Relaxed structures from a DFT study of an adlayer of NH3 on Ru(10-15)

They can include metastable forms and reference structures, such as a clean host or a free molecule. Learned potentials proposed many of the starting structures, and made any amorphous part.

A slab (H3NRu80), relaxed in rev-vdW-DF2 with the first 40 atoms held:
84
Lattice="12.5651 0 0 -1.1695 10.7792 0 0 0 22.5" pbc="T T F"
Ru 6.883 0.747 6
Ru 6.591 3.442 6
Ru 6.299 6.136 6
Ru 6.006 8.831 6
Ru 0.308 0.034 6.134
Ru 0.016 2.728 6.134
Ru -0.276 5.423 6.134
Ru -0.569 8.118 6.134
Ru 4.544 1.856 6.804
Ru 4.252 4.551 6.804
Ru 3.96 7.246 6.804
Ru 3.667 9.941 6.804
Ru 10.535 1.143 6.937
Ru 10.242 3.838 6.937
Ru 9.95 6.533 6.937
Ru 9.657 9.227 6.937
Ru 2.498 0.271 7.607
Ru 2.205 2.966 7.607
Ru 1.913 5.661 7.607
Ru 1.621 8.355 7.607
Ru 8.196 2.252 7.741
Ru 7.903 4.947 7.741
Ru 7.611 7.642 7.741
Ru 7.318 10.337 7.741
Ru 0.159 1.381 8.411
Ru -0.134 4.075 8.411
Ru -0.426 6.77 8.411
Ru -0.718 9.465 8.411
Ru 6.149 0.667 8.544
Ru 5.857 3.362 8.544
Ru 5.564 6.057 8.544
Ru 5.272 8.752 8.544
Ru 10.385 2.49 9.214
Ru 10.092 5.185 9.214
Ru 9.8 7.88 9.214
Ru 9.508 10.574 9.214
Ru 3.81 1.777 9.348
Ru 3.518 4.471 9.348
Ru 3.225 7.166 9.348
Ru 2.933 9.861 9.348
Ru 8.347 0.902 10.008
Ru 8.054 3.604 10.008
Ru 7.764 6.295 10.008
Ru 7.471 8.991 10.007
Ru 1.766 0.193 10.115
Ru 1.476 2.886 10.113
Ru 1.182 5.578 10.114
Ru 0.893 8.276 10.111
Ru 6 2.016 10.795
Ru 5.71 4.709 10.794
Ru 5.415 7.404 10.796
Ru 5.125 10.101 10.795
Ru 11.974 1.31 10.941
Ru 11.684 3.983 10.94
Ru 11.382 6.695 10.931
Ru 11.091 9.376 10.932
Ru 3.927 0.426 11.645
Ru 3.635 3.12 11.65
Ru 3.342 5.818 11.646
Ru 3.053 8.509 11.648
Ru 9.629 2.408 11.72
Ru 9.338 5.104 11.739
Ru 9.043 7.798 11.746
Ru 8.754 10.492 11.739
Ru 1.574 1.535 12.331
Ru 1.281 4.225 12.331
Ru 1 6.922 12.319
Ru 0.706 9.62 12.32
Ru 7.551 0.823 12.471
Ru 7.259 3.513 12.472
Ru 6.967 6.21 12.47
Ru 6.675 8.905 12.47
Ru 11.888 2.653 13.126
Ru 11.603 5.371 13.074
Ru 11.308 8.043 13.084
Ru 11.023 10.717 13.074
Ru 5.327 1.941 13.231
Ru 5.031 4.638 13.229
Ru 4.739 7.331 13.232
Ru 4.447 10.025 13.23
N 10.791 2.534 15.005
H 10.058 3.254 14.994
H 10.32 1.623 15.056
H 11.371 2.658 15.84

A slab (H3NRu80), relaxed in rev-vdW-DF2 with the first 40 atoms held:
84
Lattice="12.5651 0 0 -1.1695 10.7792 0 0 0 22.5" pbc="T T F"
Ru 6.883 0.747 6
Ru 6.591 3.442 6
Ru 6.299 6.136 6
Ru 6.006 8.831 6
Ru 0.308 0.034 6.134
Ru 0.016 2.728 6.134
Ru -0.276 5.423 6.134
Ru -0.569 8.118 6.134
Ru 4.544 1.856 6.804
Ru 4.252 4.551 6.804
Ru 3.96 7.246 6.804
Ru 3.667 9.941 6.804
Ru 10.535 1.143 6.937
Ru 10.242 3.838 6.937
Ru 9.95 6.533 6.937
Ru 9.657 9.227 6.937
Ru 2.498 0.271 7.607
Ru 2.205 2.966 7.607
Ru 1.913 5.661 7.607
Ru 1.621 8.355 7.607
Ru 8.196 2.252 7.741
Ru 7.903 4.947 7.741
Ru 7.611 7.642 7.741
Ru 7.318 10.337 7.741
Ru 0.159 1.381 8.411
Ru -0.134 4.075 8.411
Ru -0.426 6.77 8.411
Ru -0.718 9.465 8.411
Ru 6.149 0.667 8.544
Ru 5.857 3.362 8.544
Ru 5.564 6.057 8.544
Ru 5.272 8.752 8.544
Ru 10.385 2.49 9.214
Ru 10.092 5.185 9.214
Ru 9.8 7.88 9.214
Ru 9.508 10.574 9.214
Ru 3.81 1.777 9.348
Ru 3.518 4.471 9.348
Ru 3.225 7.166 9.348
Ru 2.933 9.861 9.348
Ru 8.349 0.905 10.008
Ru 8.056 3.602 10.008
Ru 7.762 6.292 10.008
Ru 7.469 8.994 10.008
Ru 1.767 0.188 10.115
Ru 1.478 2.887 10.111
Ru 1.182 5.582 10.115
Ru 0.891 8.276 10.113
Ru 6 2.014 10.796
Ru 5.71 4.711 10.795
Ru 5.415 7.405 10.795
Ru 5.125 10.099 10.794
Ru 11.966 1.305 10.931
Ru 11.676 3.987 10.932
Ru 11.389 6.7 10.941
Ru 11.099 9.373 10.94
Ru 3.927 0.428 11.646
Ru 3.638 3.12 11.648
Ru 3.342 5.816 11.645
Ru 3.05 8.509 11.65
Ru 9.627 2.408 11.746
Ru 9.339 5.103 11.739
Ru 9.044 7.798 11.72
Ru 8.753 10.493 11.739
Ru 1.585 1.533 12.319
Ru 1.291 4.23 12.32
Ru 0.99 6.924 12.331
Ru 0.695 9.614 12.332
Ru 7.552 0.82 12.47
Ru 7.259 3.516 12.47
Ru 6.966 6.213 12.471
Ru 6.674 8.903 12.471
Ru 11.893 2.654 13.083
Ru 11.607 5.327 13.074
Ru 11.303 8.043 13.127
Ru 11.018 10.761 13.074
Ru 5.324 1.941 13.232
Ru 5.032 4.635 13.23
Ru 4.742 7.331 13.231
Ru 4.446 10.027 13.229
H 9.595 7.085 14.95
N 10.205 7.91 15.003
H 9.597 8.731 15.098
H 10.799 7.835 15.834

A slab (H3NRu80), relaxed in rev-vdW-DF2 with the first 40 atoms held:
84
Lattice="12.5651 0 0 -1.1695 10.7792 0 0 0 22.5" pbc="T T F"
Ru 6.883 0.747 6
Ru 6.591 3.442 6
Ru 6.299 6.136 6
Ru 6.006 8.831 6
Ru 0.308 0.034 6.134
Ru 0.016 2.728 6.134
Ru -0.276 5.423 6.134
Ru -0.569 8.118 6.134
Ru 4.544 1.856 6.804
Ru 4.252 4.551 6.804
Ru 3.96 7.246 6.804
Ru 3.667 9.941 6.804
Ru 10.535 1.143 6.937
Ru 10.242 3.838 6.937
Ru 9.95 6.533 6.937
Ru 9.657 9.227 6.937
Ru 2.498 0.271 7.607
Ru 2.205 2.966 7.607
Ru 1.913 5.661 7.607
Ru 1.621 8.355 7.607
Ru 8.196 2.252 7.741
Ru 7.903 4.947 7.741
Ru 7.611 7.642 7.741
Ru 7.318 10.337 7.741
Ru 0.159 1.381 8.411
Ru -0.134 4.075 8.411
Ru -0.426 6.77 8.411
Ru -0.718 9.465 8.411
Ru 6.149 0.667 8.544
Ru 5.857 3.362 8.544
Ru 5.564 6.057 8.544
Ru 5.272 8.752 8.544
Ru 10.385 2.49 9.214
Ru 10.092 5.185 9.214
Ru 9.8 7.88 9.214
Ru 9.508 10.574 9.214
Ru 3.81 1.777 9.348
Ru 3.518 4.471 9.348
Ru 3.225 7.166 9.348
Ru 2.933 9.861 9.348
Ru 8.35 0.905 10.007
Ru 8.053 3.602 10.014
Ru 7.761 6.295 10.013
Ru 7.473 8.991 10.007
Ru 1.767 0.191 10.112
Ru 1.476 2.883 10.111
Ru 1.184 5.584 10.111
Ru 0.889 8.276 10.112
Ru 6 2.017 10.793
Ru 5.698 4.709 10.792
Ru 5.416 7.402 10.793
Ru 5.124 10.1 10.792
Ru 11.966 1.299 10.936
Ru 11.67 3.994 10.935
Ru 11.38 6.688 10.937
Ru 11.089 9.382 10.936
Ru 3.922 0.424 11.649
Ru 3.636 3.126 11.647
Ru 3.346 5.812 11.646
Ru 3.044 8.511 11.649
Ru 9.629 2.406 11.74
Ru 9.329 5.103 11.742
Ru 9.046 7.8 11.741
Ru 8.752 10.493 11.744
Ru 1.579 1.534 12.323
Ru 1.275 4.227 12.313
Ru 0.993 6.922 12.324
Ru 0.701 9.618 12.322
Ru 7.551 0.823 12.466
Ru 7.238 3.521 12.476
Ru 6.949 6.201 12.476
Ru 6.675 8.903 12.466
Ru 11.893 2.656 13.083
Ru 11.601 5.347 13.084
Ru 11.306 8.043 13.082
Ru 11.011 10.739 13.082
Ru 5.332 1.912 13.225
Ru 4.74 7.362 13.225
Ru 4.446 10.025 13.227
Ru 5.024 4.636 13.292
H 2.988 5.214 14.972
H 3.269 3.591 15.089
N 3.729 4.508 15.069
H 4.215 4.658 15.958

A slab (H3NRu80), relaxed in rev-vdW-DF2 with the first 40 atoms held:
84
Lattice="12.5651 0 0 -1.1695 10.7792 0 0 0 22.5" pbc="T T F"
Ru 6.883 0.747 6
Ru 6.591 3.442 6
Ru 6.299 6.136 6
Ru 6.006 8.831 6
Ru 0.308 0.034 6.134
Ru 0.016 2.728 6.134
Ru -0.276 5.423 6.134
Ru -0.569 8.118 6.134
Ru 4.544 1.856 6.804
Ru 4.252 4.551 6.804
Ru 3.96 7.246 6.804
Ru 3.667 9.941 6.804
Ru 10.535 1.143 6.937
Ru 10.242 3.838 6.937
Ru 9.95 6.533 6.937
Ru 9.657 9.227 6.937
Ru 2.498 0.271 7.607
Ru 2.205 2.966 7.607
Ru 1.913 5.661 7.607
Ru 1.621 8.355 7.607
Ru 8.196 2.252 7.741
Ru 7.903 4.947 7.741
Ru 7.611 7.642 7.741
Ru 7.318 10.337 7.741
Ru 0.159 1.381 8.411
Ru -0.134 4.075 8.411
Ru -0.426 6.77 8.411
Ru -0.718 9.465 8.411
Ru 6.149 0.667 8.544
Ru 5.857 3.362 8.544
Ru 5.564 6.057 8.544
Ru 5.272 8.752 8.544
Ru 10.385 2.49 9.214
Ru 10.092 5.185 9.214
Ru 9.8 7.88 9.214
Ru 9.508 10.574 9.214
Ru 3.81 1.777 9.348
Ru 3.518 4.471 9.348
Ru 3.225 7.166 9.348
Ru 2.933 9.861 9.348
Ru 8.35 0.905 10.007
Ru 8.053 3.6 10.012
Ru 7.761 6.296 10.012
Ru 7.472 8.992 10.007
Ru 1.767 0.191 10.113
Ru 1.476 2.885 10.113
Ru 1.183 5.582 10.113
Ru 0.89 8.275 10.113
Ru 5.998 2.019 10.79
Ru 5.715 4.711 10.781
Ru 5.414 7.401 10.79
Ru 5.124 10.1 10.793
Ru 11.967 1.299 10.934
Ru 11.675 3.994 10.936
Ru 11.38 6.687 10.934
Ru 11.092 9.384 10.934
Ru 3.922 0.432 11.648
Ru 3.636 3.123 11.643
Ru 3.344 5.814 11.643
Ru 3.046 8.504 11.648
Ru 9.623 2.409 11.747
Ru 9.332 5.102 11.744
Ru 9.038 7.795 11.747
Ru 8.752 10.493 11.744
Ru 1.574 1.534 12.325
Ru 1.291 4.229 12.321
Ru 0.988 6.921 12.324
Ru 0.705 9.617 12.322
Ru 7.551 0.821 12.468
Ru 7.258 3.509 12.468
Ru 6.964 6.215 12.468
Ru 6.673 8.905 12.468
Ru 11.889 2.655 13.081
Ru 11.597 5.348 13.081
Ru 11.3 8.043 13.079
Ru 11.009 10.737 13.079
Ru 5.323 1.915 13.221
Ru 4.732 7.356 13.221
Ru 4.444 10.025 13.225
Ru 4.993 4.632 13.278
N 5.372 4.666 15.438
H 6.031 3.924 15.69
H 5.78 5.564 15.715
H 4.505 4.526 15.967

A slab (H3NRu80), relaxed in rev-vdW-DF2 with the first 40 atoms held:
84
Lattice="12.5651 0 0 -1.1695 10.7792 0 0 0 22.5" pbc="T T F"
Ru 6.883 0.747 6
Ru 6.591 3.442 6
Ru 6.299 6.136 6
Ru 6.006 8.831 6
Ru 0.308 0.034 6.134
Ru 0.016 2.728 6.134
Ru -0.276 5.423 6.134
Ru -0.569 8.118 6.134
Ru 4.544 1.856 6.804
Ru 4.252 4.551 6.804
Ru 3.96 7.246 6.804
Ru 3.667 9.941 6.804
Ru 10.535 1.143 6.937
Ru 10.242 3.838 6.937
Ru 9.95 6.533 6.937
Ru 9.657 9.227 6.937
Ru 2.498 0.271 7.607
Ru 2.205 2.966 7.607
Ru 1.913 5.661 7.607
Ru 1.621 8.355 7.607
Ru 8.196 2.252 7.741
Ru 7.903 4.947 7.741
Ru 7.611 7.642 7.741
Ru 7.318 10.337 7.741
Ru 0.159 1.381 8.411
Ru -0.134 4.075 8.411
Ru -0.426 6.77 8.411
Ru -0.718 9.465 8.411
Ru 6.149 0.667 8.544
Ru 5.857 3.362 8.544
Ru 5.564 6.057 8.544
Ru 5.272 8.752 8.544
Ru 10.385 2.49 9.214
Ru 10.092 5.185 9.214
Ru 9.8 7.88 9.214
Ru 9.508 10.574 9.214
Ru 3.81 1.777 9.348
Ru 3.518 4.471 9.348
Ru 3.225 7.166 9.348
Ru 2.933 9.861 9.348
Ru 8.346 0.91 10.008
Ru 8.057 3.6 10.008
Ru 7.764 6.297 10.008
Ru 7.47 8.987 10.008
Ru 1.768 0.191 10.113
Ru 1.474 2.883 10.115
Ru 1.186 5.581 10.111
Ru 0.889 8.277 10.115
Ru 6.002 2.015 10.794
Ru 5.708 4.709 10.796
Ru 5.418 7.406 10.795
Ru 5.123 10.1 10.795
Ru 11.976 1.288 10.94
Ru 11.674 4 10.931
Ru 11.383 6.681 10.932
Ru 11.097 9.395 10.941
Ru 3.927 0.425 11.65
Ru 3.635 3.123 11.646
Ru 3.345 5.815 11.647
Ru 3.05 8.511 11.645
Ru 9.631 2.409 11.739
Ru 9.335 5.103 11.746
Ru 9.046 7.798 11.739
Ru 8.751 10.493 11.72
Ru 1.573 1.53 12.332
Ru 1.292 4.227 12.319
Ru 0.999 6.925 12.32
Ru 0.697 9.62 12.331
Ru 7.551 0.818 12.471
Ru 7.259 3.515 12.47
Ru 6.967 6.21 12.47
Ru 6.674 8.908 12.471
Ru 11.895 2.676 13.074
Ru 11.601 5.348 13.084
Ru 11.315 8.022 13.074
Ru 11.011 10.738 13.127
Ru 5.323 1.943 13.229
Ru 5.032 4.636 13.232
Ru 4.739 7.33 13.23
Ru 4.45 10.026 13.231
H 9.32 9.764 14.963
N 9.91 10.604 15.002
H 10.452 0.633 15.079
H 10.503 10.56 15.836

A slab (H12N4Ru80), relaxed in rev-vdW-DF2 with the first 40 atoms held:
96
Lattice="12.5651 0 0 -1.1695 10.7792 0 0 0 22.5" pbc="T T F"
Ru 6.883 0.747 6
Ru 6.591 3.442 6
Ru 6.299 6.136 6
Ru 6.006 8.831 6
Ru 0.308 0.034 6.134
Ru 0.016 2.728 6.134
Ru -0.276 5.423 6.134
Ru -0.569 8.118 6.134
Ru 4.544 1.856 6.804
Ru 4.252 4.551 6.804
Ru 3.96 7.246 6.804
Ru 3.667 9.941 6.804
Ru 10.535 1.143 6.937
Ru 10.242 3.838 6.937
Ru 9.95 6.533 6.937
Ru 9.657 9.227 6.937
Ru 2.498 0.271 7.607
Ru 2.205 2.966 7.607
Ru 1.913 5.661 7.607
Ru 1.621 8.355 7.607
Ru 8.196 2.252 7.741
Ru 7.903 4.947 7.741
Ru 7.611 7.642 7.741
Ru 7.318 10.337 7.741
Ru 0.159 1.381 8.411
Ru -0.134 4.075 8.411
Ru -0.426 6.77 8.411
Ru -0.718 9.465 8.411
Ru 6.149 0.667 8.544
Ru 5.857 3.362 8.544
Ru 5.564 6.057 8.544
Ru 5.272 8.752 8.544
Ru 10.385 2.49 9.214
Ru 10.092 5.185 9.214
Ru 9.8 7.88 9.214
Ru 9.508 10.574 9.214
Ru 3.81 1.777 9.348
Ru 3.518 4.471 9.348
Ru 3.225 7.166 9.348
Ru 2.933 9.861 9.348
Ru 8.345 0.901 10.011
Ru 8.056 3.606 10.005
Ru 7.759 6.29 10.01
Ru 7.462 8.996 10.016
Ru 1.768 0.194 10.119
Ru 1.476 2.887 10.112
Ru 1.181 5.579 10.12
Ru 0.893 8.273 10.11
Ru 6.003 2.014 10.792
Ru 5.709 4.713 10.784
Ru 5.422 7.409 10.786
Ru 5.113 10.096 10.794
Ru 11.973 1.316 10.938
Ru 11.684 3.976 10.939
Ru 11.389 6.707 10.939
Ru 11.092 9.367 10.937
Ru 3.934 0.42 11.637
Ru 3.342 5.816 11.638
Ru 3.057 8.515 11.644
Ru 9.633 2.411 11.712
Ru 3.631 3.125 11.652
Ru 9.337 5.106 11.744
Ru 9.044 7.794 11.714
Ru 8.746 10.491 11.742
Ru 1.581 1.533 12.335
Ru 1.28 4.227 12.336
Ru 1 6.925 12.335
Ru 0.681 9.613 12.323
Ru 7.542 0.817 12.48
Ru 7.267 3.515 12.471
Ru 6.974 6.211 12.469
Ru 6.662 8.917 12.48
Ru 11.887 2.651 13.129
Ru 11.614 5.353 13.072
Ru 11.308 8.043 13.131
Ru 11.03 10.739 13.075
Ru 5.335 1.976 13.224
Ru 5.035 4.611 13.216
Ru 4.707 7.296 13.268
Ru 4.439 10.056 13.285
H 9.238 8.552 14.724
H 2.253 10.661 14.71
H 9.88 3.232 14.795
H 10.153 1.604 14.892
N 10.616 2.521 14.903
H 9.639 6.957 14.931
N 10.023 7.909 14.897
H 2.513 9.049 14.933
N 2.975 9.967 14.956
N 5.221 7.298 15.414
H 5.962 6.599 15.535
H 5.592 8.221 15.664
H 11.101 2.655 15.795
H 10.475 8.137 15.787
H 3.314 10.168 15.902
H 4.441 7.055 16.032

A slab (H12N4Ru80), relaxed in rev-vdW-DF2 with the first 40 atoms held:
96
Lattice="12.5651 0 0 -1.1695 10.7792 0 0 0 22.5" pbc="T T F"
Ru 6.883 0.747 6
Ru 6.591 3.442 6
Ru 6.299 6.136 6
Ru 6.006 8.831 6
Ru 0.308 0.034 6.134
Ru 0.016 2.728 6.134
Ru -0.276 5.423 6.134
Ru -0.569 8.118 6.134
Ru 4.544 1.856 6.804
Ru 4.252 4.551 6.804
Ru 3.96 7.246 6.804
Ru 3.667 9.941 6.804
Ru 10.535 1.143 6.937
Ru 10.242 3.838 6.937
Ru 9.95 6.533 6.937
Ru 9.657 9.227 6.937
Ru 2.498 0.271 7.607
Ru 2.205 2.966 7.607
Ru 1.913 5.661 7.607
Ru 1.621 8.355 7.607
Ru 8.196 2.252 7.741
Ru 7.903 4.947 7.741
Ru 7.611 7.642 7.741
Ru 7.318 10.337 7.741
Ru 0.159 1.381 8.411
Ru -0.134 4.075 8.411
Ru -0.426 6.77 8.411
Ru -0.718 9.465 8.411
Ru 6.149 0.667 8.544
Ru 5.857 3.362 8.544
Ru 5.564 6.057 8.544
Ru 5.272 8.752 8.544
Ru 10.385 2.49 9.214
Ru 10.092 5.185 9.214
Ru 9.8 7.88 9.214
Ru 9.508 10.574 9.214
Ru 3.81 1.777 9.348
Ru 3.518 4.471 9.348
Ru 3.225 7.166 9.348
Ru 2.933 9.861 9.348
Ru 8.346 0.899 10.011
Ru 8.052 3.608 10.011
Ru 7.762 6.288 10.011
Ru 7.467 8.997 10.011
Ru 1.767 0.195 10.118
Ru 1.477 2.883 10.111
Ru 1.182 5.584 10.118
Ru 0.892 8.273 10.111
Ru 6 2.015 10.79
Ru 5.7 4.709 10.792
Ru 5.415 7.405 10.79
Ru 5.116 10.099 10.792
Ru 11.971 1.316 10.941
Ru 11.678 3.977 10.94
Ru 11.386 6.706 10.941
Ru 11.093 9.367 10.94
Ru 3.93 0.424 11.641
Ru 3.637 3.125 11.648
Ru 3.346 5.814 11.641
Ru 3.053 8.515 11.648
Ru 9.635 2.408 11.711
Ru 9.338 5.104 11.738
Ru 9.05 7.798 11.711
Ru 8.754 10.494 11.738
Ru 1.581 1.535 12.338
Ru 1.269 4.228 12.323
Ru 0.997 6.924 12.338
Ru 0.684 9.617 12.324
Ru 7.54 0.817 12.477
Ru 7.247 3.518 12.479
Ru 6.956 6.206 12.477
Ru 6.662 8.907 12.479
Ru 11.89 2.654 13.134
Ru 11.618 5.351 13.078
Ru 11.305 8.043 13.134
Ru 11.032 10.74 13.078
Ru 5.343 1.944 13.224
Ru 4.758 7.333 13.224
Ru 5.031 4.637 13.286
Ru 4.446 10.027 13.286
H 10.091 1.628 14.838
H 9.898 3.269 14.819
H 9.457 7.045 14.793
N 10.598 2.52 14.895
H 3.119 3.59 14.887
H 2.921 5.231 14.863
N 10.014 7.904 14.896
H 9.357 8.694 14.865
H 2.533 8.98 14.885
H 2.337 10.62 14.865
N 3.619 4.484 14.98
N 3.034 9.873 14.98
H 11.08 2.587 15.796
H 10.503 7.894 15.795
H 4.041 4.549 15.911
H 3.456 9.935 15.911

A slab (H12N4Ru80), relaxed in rev-vdW-DF2 with the first 40 atoms held:
96
Lattice="12.5651 0 0 -1.1695 10.7792 0 0 0 22.5" pbc="T T F"
Ru 6.883 0.747 6
Ru 6.591 3.442 6
Ru 6.299 6.136 6
Ru 6.006 8.831 6
Ru 0.308 0.034 6.134
Ru 0.016 2.728 6.134
Ru -0.276 5.423 6.134
Ru -0.569 8.118 6.134
Ru 4.544 1.856 6.804
Ru 4.252 4.551 6.804
Ru 3.96 7.246 6.804
Ru 3.667 9.941 6.804
Ru 10.535 1.143 6.937
Ru 10.242 3.838 6.937
Ru 9.95 6.533 6.937
Ru 9.657 9.227 6.937
Ru 2.498 0.271 7.607
Ru 2.205 2.966 7.607
Ru 1.913 5.661 7.607
Ru 1.621 8.355 7.607
Ru 8.196 2.252 7.741
Ru 7.903 4.947 7.741
Ru 7.611 7.642 7.741
Ru 7.318 10.337 7.741
Ru 0.159 1.381 8.411
Ru -0.134 4.075 8.411
Ru -0.426 6.77 8.411
Ru -0.718 9.465 8.411
Ru 6.149 0.667 8.544
Ru 5.857 3.362 8.544
Ru 5.564 6.057 8.544
Ru 5.272 8.752 8.544
Ru 10.385 2.49 9.214
Ru 10.092 5.185 9.214
Ru 9.8 7.88 9.214
Ru 9.508 10.574 9.214
Ru 3.81 1.777 9.348
Ru 3.518 4.471 9.348
Ru 3.225 7.166 9.348
Ru 2.933 9.861 9.348
Ru 8.346 0.899 10.011
Ru 8.052 3.608 10.011
Ru 7.762 6.288 10.011
Ru 7.467 8.997 10.011
Ru 1.767 0.195 10.118
Ru 1.477 2.883 10.111
Ru 1.182 5.585 10.118
Ru 0.892 8.273 10.111
Ru 6 2.015 10.79
Ru 5.7 4.709 10.792
Ru 5.415 7.405 10.79
Ru 5.116 10.099 10.792
Ru 11.971 1.316 10.941
Ru 11.678 3.977 10.94
Ru 11.386 6.706 10.941
Ru 11.093 9.367 10.94
Ru 3.93 0.424 11.642
Ru 3.637 3.125 11.648
Ru 3.346 5.814 11.642
Ru 3.053 8.515 11.648
Ru 9.634 2.408 11.711
Ru 9.338 5.104 11.738
Ru 9.05 7.798 11.711
Ru 8.754 10.494 11.738
Ru 1.581 1.535 12.339
Ru 1.27 4.228 12.323
Ru 0.996 6.924 12.339
Ru 0.685 9.617 12.324
Ru 7.54 0.817 12.477
Ru 7.247 3.518 12.479
Ru 6.956 6.206 12.477
Ru 6.662 8.907 12.479
Ru 11.89 2.654 13.134
Ru 11.617 5.351 13.078
Ru 11.305 8.043 13.134
Ru 11.032 10.74 13.078
Ru 5.343 1.944 13.224
Ru 4.758 7.333 13.224
Ru 5.031 4.638 13.286
Ru 4.446 10.027 13.286
H 9.847 3.212 14.768
H 9.274 8.615 14.781
H 10.156 1.592 14.892
N 10.597 2.52 14.895
H 3.119 3.591 14.886
H 2.922 5.231 14.864
H 9.553 6.988 14.877
N 10.012 7.908 14.895
H 2.534 8.98 14.887
H 2.337 10.62 14.863
N 3.619 4.484 14.98
N 3.034 9.874 14.98
H 11.066 2.678 15.792
H 10.484 8.042 15.794
H 4.041 4.548 15.911
H 3.456 9.938 15.911

A slab (H12N4Ru80), relaxed in rev-vdW-DF2 with the first 40 atoms held:
96
Lattice="12.5651 0 0 -1.1695 10.7792 0 0 0 22.5" pbc="T T F"
Ru 6.883 0.747 6
Ru 6.591 3.442 6
Ru 6.299 6.136 6
Ru 6.006 8.831 6
Ru 0.308 0.034 6.134
Ru 0.016 2.728 6.134
Ru -0.276 5.423 6.134
Ru -0.569 8.118 6.134
Ru 4.544 1.856 6.804
Ru 4.252 4.551 6.804
Ru 3.96 7.246 6.804
Ru 3.667 9.941 6.804
Ru 10.535 1.143 6.937
Ru 10.242 3.838 6.937
Ru 9.95 6.533 6.937
Ru 9.657 9.227 6.937
Ru 2.498 0.271 7.607
Ru 2.205 2.966 7.607
Ru 1.913 5.661 7.607
Ru 1.621 8.355 7.607
Ru 8.196 2.252 7.741
Ru 7.903 4.947 7.741
Ru 7.611 7.642 7.741
Ru 7.318 10.337 7.741
Ru 0.159 1.381 8.411
Ru -0.134 4.075 8.411
Ru -0.426 6.77 8.411
Ru -0.718 9.465 8.411
Ru 6.149 0.667 8.544
Ru 5.857 3.362 8.544
Ru 5.564 6.057 8.544
Ru 5.272 8.752 8.544
Ru 10.385 2.49 9.214
Ru 10.092 5.185 9.214
Ru 9.8 7.88 9.214
Ru 9.508 10.574 9.214
Ru 3.81 1.777 9.348
Ru 3.518 4.471 9.348
Ru 3.225 7.166 9.348
Ru 2.933 9.861 9.348
Ru 8.345 0.909 10.01
Ru 8.054 3.597 10.011
Ru 7.76 6.299 10.01
Ru 7.469 8.987 10.011
Ru 1.77 0.196 10.111
Ru 1.474 2.882 10.118
Ru 1.185 5.586 10.111
Ru 0.889 8.271 10.118
Ru 6.003 2.015 10.789
Ru 5.697 4.709 10.795
Ru 5.418 7.405 10.789
Ru 5.112 10.098 10.795
Ru 11.974 1.283 10.941
Ru 11.674 4.01 10.939
Ru 11.39 6.672 10.941
Ru 11.089 9.399 10.94
Ru 3.932 0.419 11.648
Ru 3.636 3.127 11.641
Ru 3.348 5.809 11.648
Ru 3.051 8.517 11.641
Ru 9.639 2.409 11.734
Ru 9.334 5.104 11.715
Ru 9.055 7.798 11.734
Ru 8.749 10.493 11.715
Ru 1.58 1.531 12.34
Ru 1.271 4.23 12.322
Ru 0.995 6.921 12.34
Ru 0.686 9.62 12.322
Ru 7.541 0.815 12.478
Ru 7.247 3.519 12.477
Ru 6.957 6.205 12.478
Ru 6.663 8.908 12.477
Ru 11.912 2.657 13.076
Ru 11.596 5.348 13.135
Ru 11.327 8.046 13.076
Ru 11.011 10.738 13.135
Ru 5.339 1.943 13.221
Ru 4.755 7.333 13.221
Ru 5.037 4.637 13.291
Ru 4.452 10.027 13.291
H 9.731 4.365 14.779
H 9.177 9.732 14.804
H 10.237 0.601 14.87
H 3.097 3.602 14.86
H 2.932 5.245 14.874
N 10.317 5.201 14.904
H 9.687 6.013 14.905
H 2.514 8.988 14.861
H 2.344 10.631 14.871
N 9.729 10.594 14.902
N 3.615 4.483 14.976
N 3.029 9.871 14.975
H 10.813 5.146 15.798
H 10.221 10.59 15.8
H 4.034 4.517 15.909
H 3.448 9.909 15.909
